Relaxed structures: Fm-3m NaCl(100) on P21/c Ba2TiO4(001)

6 cells of NaCl(100) on 2 of Ba2TiO4(001), with [011] along [010]; the film is strained by +3.5% and −2.5% in the plane and +0.0% along its normal. The learned potential PET-MAD placed the film on the substrate, for up to three pairs of terminations. DFT then relaxed up to 6 Å on each side of the interface, with the rest of the substrate held and the rest of the film rigid, and the same atoms of each slab alone.

The interface (32 Ba, 42 Cl, 42 Na, 64 O and 16 Ti atoms), relaxed in r2SCAN+rVV10:
196
Lattice="0 7.6536 0 -12.191 0 0 0 0 53.76" pbc="T T F"
Ba -12.12 3.525 7.364
Ba -6.025 3.525 7.364
O -7.677 1.7 7.771
O -1.581 1.7 7.771
O -10.683 1.336 7.883
O -4.588 1.336 7.883
O -9.591 3.996 8.382
O -3.496 3.996 8.382
O -6.742 5.918 8.448
O -0.647 5.918 8.448
Ti -9.234 2.198 8.504
Ti -3.138 2.198 8.504
Ba -9.338 6.546 8.574
Ba -3.242 6.546 8.574
Ba -6.311 1.068 10.04
Ba -0.216 1.068 10.04
O -12.187 3.618 10.045
O -6.091 3.618 10.045
Ti -6.415 5.392 10.131
Ti -0.319 5.392 10.131
O -9.06 1.499 10.201
O -2.964 1.499 10.201
O -11.006 6.275 10.699
O -4.91 6.275 10.699
O -7.853 5.856 11.162
O -1.757 5.856 11.162
Ba -9.692 3.822 11.427
Ba -3.596 3.822 11.427
Ba -9.459 0.004 12.499
Ba -3.363 0.004 12.499
O -11.251 2.032 12.621
O -5.156 2.032 12.621
O -8.1 2.486 13.126
O -2.005 2.486 13.126
Ti -6.568 1.687 13.713
Ti -0.472 1.687 13.713
Ba -6.735 5.032 13.786
Ba -0.639 5.032 13.786
O -10.148 5.209 13.807
O -4.052 5.209 13.807
O -6.846 7.57 13.869
O -0.75 7.57 13.869
O -9.563 0.083 15.289
O -3.468 0.083 15.289
O -6.261 2.444 15.351
O -0.166 2.444 15.351
Ba -9.674 2.622 15.372
Ba -3.579 2.622 15.372
Ti -9.841 5.966 15.445
Ti -3.746 5.966 15.445
O -8.309 5.168 16.032
O -2.213 5.168 16.032
O -11.253 5.622 16.537
O -5.158 5.622 16.537
Ba -6.951 7.65 16.659
Ba -0.855 7.65 16.659
Ba -6.724 3.823 17.738
Ba -0.628 3.823 17.738
O -8.517 1.795 17.86
O -2.421 1.795 17.86
O -11.461 1.341 18.365
O -5.365 1.341 18.365
Ti -9.928 2.139 18.952
Ti -3.833 2.139 18.952
O -7.413 6.271 19.047
O -1.317 6.271 19.047
Ba -10.095 6.448 19.026
Ba -4 6.448 19.026
O -10.206 3.91 19.108
O -4.111 3.91 19.108
O -6.828 3.744 20.529
O -0.733 3.744 20.529
Ba -6.939 1.205 20.611
Ba -0.844 1.205 20.611
O -9.622 1.383 20.59
O -3.527 1.383 20.59
Ti -7.106 5.514 20.685
Ti -1.011 5.514 20.685
O -11.67 6.312 21.271
O -5.574 6.312 21.271
O -8.518 5.859 21.776
O -2.423 5.859 21.776
Ba -10.311 3.83 21.898
Ba -4.216 3.83 21.898
Ba -3.981 0 23.001
Ba -10.096 7.632 22.972
O -11.9 1.978 23.083
O -5.768 2.16 23.354
O -8.741 2.466 23.634
O -2.653 2.471 23.643
Ti -1.132 1.603 24.156
Ba -7.294 4.968 24.201
O -10.824 5.254 24.236
Ti -7.251 1.643 24.278
O -4.413 5.306 24.277
O -7.467 7.511 24.306
O -1.477 7.49 24.327
Ba -1.349 4.909 24.443
O -10.179 0.092 25.845
O -0.772 2.209 25.804
Ba -10.372 2.673 25.794
Ba -4.354 2.697 25.844
Ti -10.507 5.959 25.895
O -4.127 0.142 25.999
O -7.064 2.21 25.993
Ti -4.437 5.996 25.978
O -8.978 5.108 26.395
O -6.053 5.411 26.539
O -3.049 5.173 26.783
O -11.992 5.529 26.827
Ba -7.625 7.391 27.037
Ba -1.475 7.541 26.97
Na -7.404 3.938 27.644
Cl -9.531 2.64 28.998
Na -11.616 4.791 29.001
Na -3.404 4.772 29.097
Cl -5.369 2.752 29.174
Cl -1.408 2.567 29.361
Cl -9.489 6.729 29.61
Cl -5.519 6.792 29.609
Na -11.463 0.877 29.865
Na -3.528 0.892 29.909
Cl -1.419 6.611 29.878
Na -7.45 1.094 30.025
Na -1.399 2.817 32.36
Cl -11.553 4.676 32.373
Cl -3.431 4.686 32.378
Na -9.496 6.542 32.389
Na -5.495 6.545 32.387
Cl -11.522 0.901 32.506
Cl -3.459 0.9 32.532
Na -9.528 2.866 32.515
Na -5.454 2.872 32.481
Cl -7.496 4.668 32.485
Na -1.395 6.575 32.545
Cl -7.501 0.921 32.568
Na -11.557 0.876 35.253
Na -7.494 0.876 35.253
Na -3.43 0.876 35.253
Cl -9.525 2.79 35.253
Cl -5.462 2.79 35.253
Cl -1.398 2.79 35.253
Na -11.557 4.703 35.253
Na -7.494 4.703 35.253
Na -3.43 4.703 35.253
Cl -9.525 6.617 35.253
Cl -5.462 6.617 35.253
Cl -1.398 6.617 35.253
Cl -11.557 0.876 38.028
Cl -7.494 0.876 38.028
Cl -3.43 0.876 38.028
Na -9.525 2.79 38.028
Na -5.462 2.79 38.028
Na -1.398 2.79 38.028
Cl -11.557 4.703 38.028
Cl -7.494 4.703 38.028
Cl -3.43 4.703 38.028
Na -9.525 6.617 38.028
Na -5.462 6.617 38.028
Na -1.398 6.617 38.028
Na -11.557 0.876 40.803
Na -7.494 0.876 40.803
Na -3.43 0.876 40.803
Cl -9.525 2.79 40.803
Cl -5.462 2.79 40.803
Cl -1.398 2.79 40.803
Na -11.557 4.703 40.803
Na -7.494 4.703 40.803
Na -3.43 4.703 40.803
Cl -9.525 6.617 40.803
Cl -5.462 6.617 40.803
Cl -1.398 6.617 40.803
Cl -11.556 0.877 43.566
Cl -7.493 0.877 43.566
Cl -3.429 0.877 43.566
Na -9.515 2.796 43.596
Na -5.452 2.796 43.596
Na -1.388 2.796 43.596
Cl -11.556 4.703 43.566
Cl -7.493 4.703 43.566
Cl -3.429 4.703 43.566
Na -9.515 6.623 43.596
Na -5.452 6.623 43.596
Na -1.388 6.623 43.596
Na -11.555 0.876 46.298
Na -7.492 0.876 46.298
Na -3.428 0.876 46.298
Na -11.555 4.703 46.298
Na -7.492 4.703 46.298
Na -3.428 4.703 46.298
Cl -9.524 2.788 46.403
Cl -5.46 2.788 46.403
Cl -1.397 2.788 46.403
Cl -9.524 6.615 46.403
Cl -5.46 6.615 46.403
Cl -1.397 6.615 46.403

The strained slab of Fm-3m NaCl(100) alone (42 Cl and 42 Na atoms), relaxed in r2SCAN+rVV10:
84
Lattice="0 7.6536 0 -12.191 0 0 0 0 30.24" pbc="T T F"
Cl -9.527 2.76 6.747
Cl -1.399 2.761 6.75
Cl -9.525 6.593 6.748
Cl -5.463 6.594 6.748
Na -7.498 0.856 6.848
Cl -5.465 2.765 6.75
Cl -1.398 6.59 6.752
Na -11.558 0.854 6.853
Na -3.432 0.856 6.85
Na -11.557 4.68 6.855
Na -7.492 4.676 6.856
Na -3.431 4.683 6.853
Na -9.526 2.758 9.548
Na -5.465 2.757 9.547
Na -1.4 2.762 9.546
Na -9.526 6.585 9.547
Na -5.464 6.587 9.547
Na -1.401 6.587 9.548
Cl -11.558 0.847 9.583
Cl -7.496 0.843 9.584
Cl -3.433 0.848 9.582
Cl -11.559 4.675 9.583
Cl -7.495 4.672 9.579
Cl -3.433 4.675 9.58
Na -11.559 0.848 12.343
Na -7.495 0.848 12.343
Na -3.431 0.848 12.343
Cl -9.527 2.761 12.343
Cl -5.463 2.761 12.343
Cl -1.4 2.761 12.343
Na -11.559 4.675 12.343
Na -7.495 4.675 12.343
Na -3.431 4.675 12.343
Cl -9.527 6.588 12.343
Cl -5.463 6.588 12.343
Cl -1.4 6.588 12.343
Cl -11.559 0.848 15.118
Cl -7.495 0.848 15.118
Cl -3.431 0.848 15.118
Na -9.527 2.761 15.118
Na -5.463 2.761 15.118
Na -1.4 2.761 15.118
Cl -11.559 4.675 15.118
Cl -7.495 4.675 15.118
Cl -3.431 4.675 15.118
Na -9.527 6.588 15.118
Na -5.463 6.588 15.118
Na -1.4 6.588 15.118
Na -11.559 0.848 17.893
Na -7.495 0.848 17.893
Na -3.431 0.848 17.893
Cl -9.527 2.761 17.893
Cl -5.463 2.761 17.893
Cl -1.4 2.761 17.893
Na -11.559 4.675 17.893
Na -7.495 4.675 17.893
Na -3.431 4.675 17.893
Cl -9.527 6.588 17.893
Cl -5.463 6.588 17.893
Cl -1.4 6.588 17.893
Cl -11.558 0.848 20.656
Cl -7.494 0.848 20.656
Cl -3.431 0.848 20.656
Na -9.517 2.767 20.686
Na -5.453 2.767 20.686
Na -1.39 2.767 20.686
Cl -11.558 4.675 20.656
Cl -7.494 4.675 20.656
Cl -3.431 4.675 20.656
Na -9.517 6.594 20.686
Na -5.453 6.594 20.686
Na -1.39 6.594 20.686
Na -11.557 0.848 23.389
Na -7.493 0.848 23.389
Na -3.43 0.848 23.389
Na -11.557 4.675 23.389
Na -7.493 4.675 23.389
Na -3.43 4.675 23.389
Cl -9.526 2.759 23.493
Cl -5.462 2.759 23.493
Cl -1.398 2.759 23.493
Cl -9.526 6.586 23.493
Cl -5.462 6.586 23.493
Cl -1.398 6.586 23.493
